Relaxed structures from a DFT study of one Cu atom on free-standing pristine monolayer 1H-MoSe2

They can include metastable forms and reference structures, such as a clean host or a free molecule. Learned potentials proposed many of the starting structures, and made any amorphous part.

A slab (CuMo27Se54, net moment 1 μB), relaxed in r2SCAN+rVV10:
82
Lattice="14.8664 8.5831 0 -14.8664 8.5831 0 0 0 17" pbc="T T F"
Se 1.652 0.953 6.222
Se -3.306 3.804 6.217
Se 0.001 3.806 6.216
Se 3.304 3.813 6.207
Se 6.612 3.818 6.206
Se -11.571 6.682 6.218
Se -8.261 6.675 6.2
Se -4.955 6.674 6.199
Se -1.652 6.668 6.205
Se 1.65 6.676 6.2
Se 4.955 6.677 6.199
Se 8.264 6.681 6.217
Se -9.912 9.539 6.206
Se -6.608 9.537 6.2
Se -3.302 9.535 6.206
Se -0.004 9.537 6.206
Se 3.301 9.539 6.2
Se 6.607 9.54 6.206
Se 9.909 9.537 6.222
Se -4.948 12.401 6.217
Se -1.653 12.397 6.223
Se 1.642 12.402 6.218
Se 4.948 12.402 6.206
Se 8.257 12.396 6.207
Se 11.576 6.683 6.265
Se 13.213 9.519 6.266
Se -0.016 15.266 6.266
Mo 0.026 1.915 7.889
Mo 3.309 1.911 7.872
Mo -8.262 4.77 7.861
Mo -4.96 4.774 7.864
Mo -1.653 4.767 7.872
Mo 1.654 4.775 7.863
Mo 4.957 4.772 7.861
Mo 8.259 4.769 7.872
Mo -13.198 7.649 7.89
Mo -9.904 7.631 7.864
Mo -6.607 7.629 7.857
Mo -3.305 7.626 7.861
Mo 0 7.627 7.861
Mo 3.303 7.63 7.857
Mo 6.599 7.631 7.864
Mo 9.89 7.649 7.89
Mo 13.213 7.628 7.936
Mo -8.256 10.491 7.861
Mo -4.959 10.484 7.863
Mo -1.653 10.483 7.872
Mo 1.653 10.484 7.864
Mo 4.951 10.492 7.861
Mo 8.253 10.493 7.872
Mo 11.535 10.496 7.889
Mo -3.298 13.325 7.89
Mo -0.009 13.325 7.891
Mo 3.302 13.352 7.874
Se -6.614 3.823 9.523
Se -3.316 3.835 9.532
Se 0.01 3.836 9.532
Se 3.309 3.823 9.522
Se 6.602 3.813 9.522
Se -11.539 6.676 9.532
Se -8.254 6.677 9.519
Se -4.959 6.68 9.519
Se -1.652 6.679 9.521
Se 1.655 6.681 9.519
Se 4.948 6.677 9.519
Se 8.233 6.675 9.532
Se -9.901 9.538 9.523
Se -6.611 9.532 9.519
Se -3.309 9.526 9.523
Se 0.003 9.527 9.524
Se 3.305 9.532 9.52
Se 6.595 9.539 9.523
Se -4.969 12.376 9.532
Se 1.663 12.378 9.534
Se 4.958 12.396 9.522
Se -1.652 1.043 9.598
Se 1.675 0.968 9.552
Se 11.483 6.631 9.598
Se 9.885 9.55 9.553
Se -1.654 12.368 9.553
Se 0.076 15.214 9.6
Cu 13.212 7.629 10.801

A slab (CuMo27Se54, net moment 1 μB), relaxed in r2SCAN+rVV10:
82
Lattice="14.8664 8.5831 0 -14.8664 8.5831 0 0 0 17" pbc="T T F"
Se -1.647 0.959 6.139
Se 1.644 0.959 6.14
Se -6.614 3.828 6.092
Se -3.307 3.827 6.096
Se -0.001 3.805 6.122
Se 3.305 3.827 6.096
Se 6.612 3.828 6.092
Se -11.58 6.695 6.123
Se -8.27 6.69 6.097
Se -4.96 6.687 6.089
Se -1.652 6.675 6.097
Se 1.65 6.675 6.097
Se 4.958 6.687 6.09
Se 8.267 6.69 6.098
Se 11.578 6.695 6.123
Se -9.909 9.547 6.096
Se -6.605 9.548 6.089
Se -3.304 9.543 6.089
Se -0.001 9.54 6.092
Se 3.302 9.543 6.09
Se 6.603 9.548 6.09
Se 9.906 9.547 6.096
Se -4.948 12.413 6.098
Se -1.654 12.404 6.097
Se 1.651 12.404 6.097
Se 4.946 12.413 6.098
Se -0.001 15.276 6.14
Mo -6.609 7.642 7.749
Mo -3.307 7.637 7.749
Mo 3.305 7.637 7.749
Mo 6.607 7.642 7.749
Mo -4.954 10.499 7.749
Mo 4.952 10.499 7.75
Mo -3.327 1.93 7.752
Mo -0.001 1.916 7.804
Mo 3.325 1.93 7.752
Mo -8.264 4.78 7.753
Mo -4.963 4.784 7.75
Mo -1.657 4.775 7.764
Mo 1.655 4.775 7.764
Mo 4.96 4.784 7.75
Mo 8.262 4.78 7.752
Mo -13.216 7.639 7.805
Mo -9.913 7.644 7.765
Mo -0.001 7.634 7.752
Mo 9.911 7.644 7.765
Mo 13.214 7.639 7.805
Mo -8.252 10.502 7.75
Mo -1.655 10.492 7.75
Mo 1.653 10.492 7.751
Mo 8.25 10.502 7.75
Mo -0.001 13.336 7.753
Mo -3.3 13.359 7.765
Mo 3.298 13.359 7.765
Se -6.614 3.828 9.408
Se -3.32 3.836 9.417
Se -0.001 3.842 9.437
Se 3.318 3.836 9.417
Se 6.612 3.827 9.408
Se -11.548 6.677 9.437
Se -8.256 6.687 9.412
Se -4.96 6.689 9.408
Se -1.656 6.689 9.412
Se 1.654 6.689 9.412
Se 4.957 6.689 9.408
Se 8.254 6.687 9.412
Se 11.546 6.676 9.437
Se -6.604 9.547 9.408
Se -3.307 9.542 9.408
Se -0.001 9.539 9.408
Se 3.304 9.542 9.409
Se 6.601 9.547 9.408
Se -9.895 9.555 9.417
Se 9.892 9.554 9.418
Se -4.958 12.403 9.412
Se -1.655 12.388 9.418
Se 1.653 12.388 9.418
Se 4.956 12.403 9.413
Se -1.676 0.977 9.479
Se 1.674 0.977 9.479
Se -0.001 15.241 9.479
Cu -0.001 0.011 10.911

A slab (CuMo27Se54, net moment 1 μB), relaxed in r2SCAN+rVV10:
82
Lattice="14.8664 8.5831 0 -14.8664 8.5831 0 0 0 17" pbc="T T F"
Se -3.308 3.793 6.096
Se 0.005 3.788 6.138
Se 3.296 3.788 6.138
Se 1.651 6.633 6.122
Se -8.269 6.658 6.097
Se -4.963 6.656 6.092
Se -1.656 6.655 6.096
Se 4.957 6.655 6.095
Se 8.264 6.656 6.092
Se -13.216 9.52 6.138
Se -9.929 9.523 6.121
Se -6.618 9.518 6.097
Se -3.308 9.515 6.09
Se -0.001 9.503 6.097
Se 3.302 9.503 6.097
Se 6.61 9.515 6.089
Se 9.919 9.518 6.097
Se 13.23 9.523 6.122
Se -8.257 12.376 6.095
Se -4.953 12.377 6.089
Se -1.653 12.371 6.089
Se 1.65 12.367 6.092
Se 4.954 12.371 6.089
Se 8.255 12.377 6.09
Se -3.296 15.241 6.097
Se -0.002 15.232 6.095
Se 3.303 15.232 6.095
Mo 6.612 7.612 7.75
Mo -4.958 10.47 7.749
Mo -1.655 10.465 7.749
Mo 4.956 10.465 7.749
Mo 8.259 10.47 7.749
Mo -6.6 13.331 7.75
Mo -3.302 13.328 7.749
Mo -0.003 13.32 7.75
Mo 3.304 13.32 7.75
Mo 6.603 13.328 7.749
Mo 0 1.884 7.804
Mo -4.965 4.748 7.75
Mo 1.651 4.744 7.804
Mo -1.675 4.758 7.752
Mo 4.977 4.758 7.751
Mo -9.917 7.604 7.764
Mo -6.613 7.609 7.752
Mo -3.311 7.612 7.75
Mo -0.005 7.603 7.764
Mo 3.307 7.603 7.764
Mo 9.914 7.609 7.752
Mo -11.565 10.468 7.803
Mo -8.261 10.473 7.764
Mo 1.651 10.462 7.752
Mo 11.563 10.473 7.764
Mo -1.648 16.187 7.764
Mo 1.651 16.163 7.751
Se -3.322 3.799 9.417
Se -8.26 6.648 9.412
Se -4.963 6.656 9.408
Se -1.669 6.664 9.417
Se 1.651 6.67 9.436
Se 4.97 6.664 9.417
Se 8.264 6.656 9.408
Se -9.897 9.505 9.436
Se -6.605 9.515 9.412
Se -3.308 9.518 9.408
Se -0.004 9.516 9.412
Se 3.306 9.516 9.412
Se 6.609 9.517 9.408
Se 9.906 9.515 9.412
Se 13.199 9.505 9.436
Se -8.243 12.383 9.416
Se -4.952 12.376 9.408
Se -1.655 12.37 9.408
Se 1.651 12.368 9.408
Se 4.956 12.37 9.408
Se 8.253 12.376 9.408
Se -3.306 15.231 9.412
Se -0.003 15.216 9.417
Se 3.304 15.216 9.417
Se -0.024 3.804 9.478
Se 3.326 3.805 9.477
Se -13.216 9.486 9.477
Cu 1.652 2.837 10.911
